Relaxed surfaces of Hf5C4O (C2/m)

Miller indices refer to the conventional cell with roughly a = 10.9 Å, b = 3.3 Å, c = 8.0 Å, beta = 119.4°. A slab's termination, or an adsorbate's site, needn't be the most stable one. Unless it was free, the lattice is the bulk crystal's, which may come from another functional.

A (31-2) slab with C2Hf8O2 beyond the crystal's formula (34 C, 48 Hf and 10 O atoms), relaxed in r2SCAN:
92
Lattice="10.345 0 0 -0.022 10.3494 0 0 0 24.3808" pbc="T T F"
C 8.27 1.03 7.542
C 1.048 2.078 7.546
C 4.132 3.099 7.538
C 6.206 7.284 7.514
Hf 10.311 0.143 7.63
C 7.231 4.155 7.625
O 10.267 5.039 7.646
O 5.173 10.295 7.641
Hf 3.121 1.143 7.689
Hf 6.249 2.146 7.712
Hf 9.27 3.077 7.727
Hf 1.983 4.066 7.665
Hf 5.223 5.134 7.69
Hf 8.242 6.141 7.686
Hf 4.254 8.252 7.672
Hf 7.197 9.341 7.718
O 6.207 2.064 9.808
C 2.051 4.188 9.813
C 4.086 8.284 9.822
C 0.007 10.316 9.813
C 3.137 1.029 9.853
Hf 8.353 1.009 9.949
Hf 1.032 2.062 9.935
C 9.278 3.121 9.881
Hf 4.05 3.158 9.916
Hf 7.267 4.23 9.926
Hf 0.007 5.148 9.928
C 5.185 5.15 9.867
C 8.305 6.211 9.852
Hf 6.193 7.243 9.934
Hf 9.289 8.294 9.942
C 7.22 9.342 9.854
Hf 2.057 9.351 9.87
Hf 3.111 6.226 9.955
O 1.037 7.28 10.023
Hf 5.124 10.273 9.977
Hf 3.122 1.11 12.113
Hf 8.285 6.277 12.13
C 5.142 0.006 12.218
Hf 10.301 0.014 12.188
C 8.266 1.052 12.184
C 1.056 2.047 12.223
C 4.168 3.092 12.197
Hf 9.377 3.082 12.198
Hf 2.068 4.138 12.19
O 7.24 4.138 12.19
Hf 5.103 5.193 12.183
C 10.312 5.184 12.183
C 3.079 6.229 12.158
C 6.215 7.223 12.196
Hf 4.179 8.261 12.193
C 9.338 8.27 12.162
O 2.057 9.312 12.19
Hf 7.229 9.312 12.19
Hf 6.196 1.999 12.251
Hf 1.013 7.165 12.268
O 3.098 0.996 14.358
Hf 8.287 1.032 14.446
Hf 1.024 2.049 14.426
Hf 3.103 6.214 14.446
Hf 6.128 7.267 14.432
Hf 9.334 8.352 14.404
Hf 5.169 10.331 14.438
C 6.176 2.064 14.528
Hf 4.128 3.128 14.453
C 9.295 3.126 14.513
Hf 7.213 4.045 14.455
Hf 0.085 5.117 14.465
C 5.202 5.155 14.499
C 0.998 7.247 14.527
Hf 2.057 9.274 14.511
C 7.238 9.283 14.527
C 2.084 4.087 14.567
O 8.274 6.211 14.573
C 4.106 8.309 14.567
C 0.027 10.341 14.558
Hf 10.226 0.024 16.709
Hf 6.238 2.135 16.695
Hf 9.257 3.142 16.691
O 4.213 3.236 16.734
Hf 2.152 4.209 16.715
Hf 5.21 5.199 16.654
Hf 8.231 6.129 16.669
Hf 1.014 7.133 16.691
O 9.285 8.33 16.739
Hf 7.261 9.283 16.662
C 7.25 4.12 16.755
C 0.003 5.177 16.843
C 3.088 6.198 16.835
C 6.21 7.246 16.838
Hf 4.169 8.133 16.751
C 8.274 0.992 16.867

A (31-2) slab with Hf8O2 beyond the crystal's formula (32 C, 48 Hf and 10 O atoms), relaxed in r2SCAN:
90
Lattice="7.3243 0 0 -0.0062 14.6176 0 0 0 24.3808" pbc="T T F"
C 6.593 2.209 7.514
C 6.567 9.546 7.548
C 2.213 0.705 7.6
O 3.76 3.445 7.631
O 3.665 10.99 7.607
C 0.745 12.444 7.554
Hf 0.076 0.032 7.693
Hf 4.405 1.418 7.718
Hf 1.478 2.836 7.679
Hf 5.804 4.224 7.654
Hf 7.269 7.454 7.663
Hf 4.461 8.878 7.7
Hf 1.397 10.312 7.72
Hf 5.91 11.667 7.699
Hf 2.801 13.164 7.721
C 1.496 2.951 9.845
C 5.823 4.411 9.789
C 0.036 7.304 9.814
C 4.355 8.759 9.846
O 2.906 13.143 9.85
C 0.033 -0.001 9.891
Hf 2.165 0.802 9.907
C 4.37 1.451 9.876
Hf 6.602 2.184 9.921
Hf 3.688 3.63 9.922
Hf 0.701 5.117 9.912
Hf 5.139 6.608 9.935
Hf 2.162 8.088 9.857
Hf 6.593 9.512 9.949
C 1.486 10.262 9.886
C 5.826 11.723 9.864
Hf 0.659 12.416 9.948
O 2.921 5.9 10.016
Hf 3.697 10.91 9.981
Hf 5.189 13.922 9.994
Hf 1.437 2.989 12.111
C 0.762 5.138 12.14
C 5.107 6.587 12.141
Hf 1.428 10.288 12.129
O 2.204 0.735 12.19
Hf 4.447 1.497 12.187
C 6.619 2.197 12.195
C 3.637 3.655 12.163
Hf 5.861 4.393 12.173
Hf 7.278 7.287 12.183
O 2.2 8.043 12.19
Hf 4.448 8.8 12.198
C 6.618 9.499 12.239
C 3.639 10.949 12.24
Hf 5.865 11.694 12.208
C 0.764 12.432 12.218
C 5.106 13.89 12.186
Hf 7.278 14.59 12.194
Hf 2.973 5.799 12.252
Hf 2.964 13.097 12.269
Hf 6.536 2.165 14.387
Hf 3.742 3.671 14.433
Hf 0.704 5.177 14.4
Hf 5.132 6.575 14.432
Hf 6.586 9.479 14.445
O 1.48 10.187 14.365
C 0.037 0.018 14.505
Hf 2.242 0.667 14.473
C 4.374 1.47 14.49
O 1.495 2.944 14.531
C 5.899 4.364 14.517
C 2.915 5.825 14.494
C 0.046 7.328 14.535
Hf 2.239 7.999 14.524
Hf 3.7 10.97 14.469
Hf 0.713 12.457 14.458
C 2.905 13.136 14.536
Hf 5.124 13.903 14.46
C 4.365 8.783 14.567
C 5.902 11.676 14.592
Hf 0.003 0.051 16.662
Hf 4.331 1.437 16.688
Hf 1.6 2.923 16.66
Hf 5.815 4.42 16.682
Hf 3.004 5.775 16.661
Hf 7.264 7.209 16.681
Hf 4.456 8.633 16.718
Hf 5.922 11.863 16.727
O 0.641 12.642 16.75
Hf 2.923 13.251 16.702
C 2.194 0.764 16.781
C 3.656 3.643 16.827
O 0.736 5.097 16.774
C 5.158 6.541 16.833
C 5.132 13.878 16.867

A (31-2) slab with C2Hf5O beyond the crystal's formula (18 C, 25 Hf and 5 O atoms), relaxed in r2SCAN:
48
Lattice="7.3088 0 0 0.0031 7.3243 0 0 0 24.3808" pbc="T T F"
C 2.2 0.732 7.533
C 0.742 5.106 7.55
C 6.565 2.216 7.578
O 3.659 3.632 7.618
Hf 0.063 0.045 7.66
Hf 4.324 1.544 7.7
Hf 1.4 2.896 7.708
Hf 5.957 4.333 7.676
Hf 2.817 5.857 7.666
O 1.464 2.928 9.818
C 2.911 5.84 9.827
C 7.301 0.024 9.858
Hf 2.205 0.665 9.924
C 4.361 1.498 9.872
Hf 6.502 2.15 9.89
C 5.855 4.368 9.851
Hf 0.698 5.191 9.936
Hf 3.723 3.72 9.968
Hf 5.123 6.596 9.97
Hf 4.318 1.44 12.13
C 2.178 0.765 12.184
O 6.575 2.204 12.19
C 3.664 3.643 12.197
Hf 5.82 4.45 12.196
C 0.725 5.107 12.193
Hf 2.922 5.866 12.19
C 5.12 6.625 12.188
Hf 0.024 7.282 12.185
Hf 1.524 2.968 12.251
Hf 2.118 0.688 14.412
Hf 0.722 5.136 14.411
Hf 5.147 6.542 14.445
C 7.295 0.04 14.53
Hf 6.648 2.257 14.491
C 1.48 2.91 14.509
Hf 3.637 3.742 14.457
C 5.849 4.384 14.523
O 4.377 1.48 14.563
C 2.933 5.893 14.554
Hf 7.193 0.075 16.704
Hf 4.441 1.512 16.673
Hf 1.518 2.864 16.681
Hf 5.779 4.363 16.721
Hf 3.027 5.875 16.714
O 2.182 0.775 16.763
C 6.586 2.192 16.803
C 3.642 3.676 16.848
C 5.102 6.626 16.831

A (31-2) slab with C2Hf5O beyond the crystal's formula (38 C, 50 Hf and 10 O atoms), relaxed in r2SCAN:
98
Lattice="7.3243 0 0 -0.0062 14.6176 0 0 0 24.3808" pbc="T T F"
C 6.584 2.215 7.52
C 5.098 6.587 7.533
C 0.728 12.396 7.512
C 2.212 0.725 7.605
O 3.657 3.691 7.647
C 0.753 5.134 7.56
C 2.214 8.039 7.583
O 3.626 10.945 7.618
C 5.083 13.87 7.563
Hf 7.321 0.04 7.668
Hf 4.426 1.433 7.691
Hf 1.4 2.928 7.693
Hf 5.882 4.383 7.689
Hf 2.917 5.87 7.697
Hf 0.036 7.217 7.657
Hf 4.33 8.65 7.673
Hf 1.54 10.294 7.695
Hf 5.857 11.821 7.654
Hf 2.863 13.271 7.671
C 5.837 4.399 9.843
O 2.928 5.821 9.792
C 0.024 7.309 9.85
C 4.369 8.759 9.842
C 5.834 11.713 9.81
O 2.915 13.175 9.775
C 0.021 0.007 9.854
Hf 2.149 0.814 9.89
C 4.365 1.459 9.853
Hf 6.586 2.194 9.94
C 1.489 2.945 9.867
Hf 0.665 5.101 9.938
Hf 5.193 6.611 9.936
Hf 2.151 8.114 9.893
C 1.491 10.254 9.859
Hf 0.655 12.413 9.914
Hf 5.175 13.921 9.937
Hf 3.71 3.596 9.98
Hf 6.592 9.493 9.969
Hf 3.715 10.892 9.957
Hf 1.429 2.987 12.13
Hf 1.435 10.301 12.127
O 2.204 0.735 12.19
Hf 4.46 1.485 12.2
C 6.625 2.193 12.205
C 3.638 3.641 12.207
Hf 5.869 4.385 12.194
C 0.766 5.133 12.195
C 5.104 6.585 12.194
Hf 7.279 7.287 12.187
O 2.2 8.043 12.19
Hf 4.447 8.8 12.194
C 6.622 9.502 12.187
C 3.635 10.954 12.186
Hf 5.857 11.702 12.187
C 0.763 12.446 12.174
C 5.1 13.894 12.175
Hf 7.266 14.602 12.181
Hf 2.966 5.786 12.254
Hf 2.972 13.1 12.25
Hf 6.55 2.166 14.444
Hf 0.686 5.195 14.423
Hf 5.133 6.594 14.412
Hf 6.533 9.476 14.445
Hf 3.736 10.986 14.443
Hf 0.691 12.491 14.401
Hf 5.139 13.893 14.441
C 0.042 0.01 14.528
Hf 2.258 0.655 14.491
C 4.386 1.462 14.527
Hf 3.746 3.674 14.466
C 2.91 5.833 14.522
C 0.032 7.328 14.539
Hf 2.25 7.973 14.488
C 4.377 8.778 14.531
C 5.888 11.688 14.538
C 2.912 13.141 14.514
O 1.486 2.912 14.605
C 5.892 4.374 14.571
O 1.473 10.266 14.589
Hf 7.305 0.036 16.69
Hf 4.411 1.43 16.713
Hf 1.538 2.816 16.71
Hf 5.869 4.266 16.727
Hf 2.861 5.793 16.686
Hf 0.071 7.437 16.708
Hf 4.365 8.87 16.723
Hf 1.484 10.217 16.684
Hf 5.844 11.704 16.692
O 0.744 12.396 16.734
Hf 3.001 13.159 16.688
C 2.195 0.745 16.776
C 6.642 2.217 16.818
O 0.775 5.142 16.763
C 2.187 8.048 16.798
C 6.628 9.5 16.848
C 3.648 10.953 16.821
C 3.673 3.691 16.868
C 5.141 13.872 16.861

A (31-2) slab (20 C, 25 Hf and 5 O atoms), relaxed in r2SCAN:
50
Lattice="7.3088 0 0 0.0031 7.3243 0 0 0 24.3808" pbc="T T F"
C 5.098 6.592 7.529
C 2.197 0.756 7.552
C 6.593 2.217 7.614
C 0.735 5.09 7.56
Hf 4.383 1.4 7.686
Hf 1.388 2.892 7.665
O 3.635 3.658 7.658
Hf 5.897 4.431 7.683
Hf 2.908 5.894 7.676
Hf 7.303 7.317 7.664
O 1.47 2.927 9.763
C 5.855 4.369 9.85
C 2.91 5.84 9.833
C 7.306 0.023 9.854
Hf 2.203 0.664 9.92
C 4.366 1.491 9.86
Hf 6.501 2.156 9.882
Hf 0.706 5.185 9.928
Hf 5.121 6.587 9.929
Hf 3.718 3.715 9.959
Hf 4.319 1.433 12.126
C 2.17 0.772 12.185
O 6.575 2.204 12.19
C 3.671 3.636 12.196
Hf 5.824 4.46 12.198
C 0.726 5.102 12.179
Hf 2.922 5.866 12.19
C 5.118 6.63 12.202
Hf 0.02 7.272 12.183
Hf 1.523 2.974 12.254
Hf 2.124 0.693 14.422
C 7.295 0.039 14.531
Hf 6.649 2.252 14.498
C 1.476 2.917 14.521
Hf 3.638 3.744 14.461
C 5.844 4.385 14.527
Hf 0.724 5.146 14.451
C 2.935 5.892 14.548
Hf 5.138 6.547 14.453
O 4.371 1.481 14.618
O 2.207 0.75 16.722
Hf 4.453 1.516 16.715
Hf 1.459 3.008 16.695
Hf 5.85 4.415 16.717
Hf 2.936 5.838 16.704
Hf 7.256 7.302 16.698
C 6.557 2.191 16.767
C 3.645 3.652 16.829
C 5.11 6.642 16.82
C 0.747 5.14 16.852

A (31-2) slab with C2Hf13O3 beyond the crystal's formula (38 C, 58 Hf and 12 O atoms), relaxed in r2SCAN:
108
Lattice="7.3243 0 0 -0.0062 14.6176 0 0 0 26.6928" pbc="T T F"
C 6.569 9.554 7.534
C 2.216 0.721 7.558
O 3.731 3.45 7.601
Hf 7.272 7.453 7.649
O 3.676 10.99 7.596
C 0.746 12.474 7.568
Hf 4.347 1.34 7.711
Hf 1.623 2.876 7.666
Hf 5.75 4.269 7.684
Hf 4.46 8.877 7.677
Hf 1.399 10.329 7.712
Hf 5.907 11.671 7.692
Hf 0.11 14.604 7.667
Hf 2.83 13.174 7.753
C 1.5 2.959 9.85
C 5.819 4.416 9.792
C 0.031 7.31 9.822
Hf 2.156 8.081 9.813
C 4.354 8.763 9.84
C 0.027 0.007 9.896
Hf 2.174 0.801 9.884
C 4.382 1.443 9.903
Hf 6.604 2.185 9.939
Hf 3.686 3.597 9.922
Hf 0.7 5.103 9.875
Hf 5.141 6.616 9.922
Hf 6.595 9.514 9.916
C 1.486 10.263 9.897
C 5.824 11.727 9.863
Hf 0.665 12.422 9.935
O 2.903 13.141 9.913
O 2.915 5.918 10.028
Hf 3.693 10.91 9.955
Hf 5.186 13.94 9.994
Hf 1.446 2.97 12.081
C 5.109 6.59 12.14
Hf 1.433 10.277 12.106
O 2.199 0.75 12.234
Hf 4.444 1.492 12.206
C 6.615 2.199 12.188
C 3.638 3.669 12.186
Hf 5.864 4.383 12.176
C 0.758 5.132 12.161
Hf 2.971 5.794 12.24
Hf 7.276 7.309 12.155
O 2.198 8.05 12.169
Hf 4.447 8.811 12.194
C 6.611 9.503 12.217
C 3.632 10.972 12.211
Hf 5.864 11.688 12.21
C 0.764 12.427 12.223
C 5.109 13.894 12.195
Hf 7.289 14.612 12.203
Hf 2.96 13.098 12.287
Hf 0.71 5.183 14.406
C 4.387 1.464 14.505
Hf 6.558 2.172 14.487
O 1.478 2.914 14.459
Hf 3.707 3.67 14.49
C 5.886 4.388 14.498
C 2.907 5.854 14.47
Hf 5.131 6.593 14.483
C 0.039 7.31 14.482
C 4.384 8.779 14.476
Hf 6.549 9.47 14.498
O 1.473 10.231 14.524
Hf 3.719 10.972 14.538
Hf 0.7 12.487 14.453
C 2.913 13.149 14.532
Hf 5.131 13.898 14.517
C 0.033 14.612 14.506
Hf 2.231 0.694 14.612
Hf 2.238 8.004 14.587
C 5.886 11.691 14.553
Hf 5.809 4.342 16.699
Hf 7.302 7.371 16.737
O 0.756 12.364 16.665
Hf 7.315 0.066 16.771
C 2.177 0.705 16.843
Hf 4.398 1.479 16.753
C 6.62 2.221 16.79
Hf 1.503 2.862 16.809
C 3.65 3.657 16.797
O 0.768 5.141 16.779
Hf 3.006 5.86 16.758
C 5.171 6.555 16.83
C 2.185 8.018 16.796
Hf 4.4 8.767 16.777
Hf 5.855 11.666 16.771
Hf 2.971 13.178 16.818
C 6.642 9.518 16.853
Hf 1.515 10.201 16.88
C 3.64 10.972 16.871
C 5.176 13.866 16.901
Hf 0.84 5.108 18.94
Hf 2.054 0.788 19.027
Hf 6.654 2.324 18.982
Hf 3.561 3.677 19.026
Hf 5.088 6.61 19
Hf 2.272 7.952 18.981
Hf 6.535 9.405 19.015
Hf 3.723 10.829 19.044
Hf 5.245 14.013 19.009
O 7.271 0.214 19.092
C 1.461 2.943 19.135
C 2.925 5.808 19.125
O 7.319 7.292 19.097
C 4.426 8.728 19.158
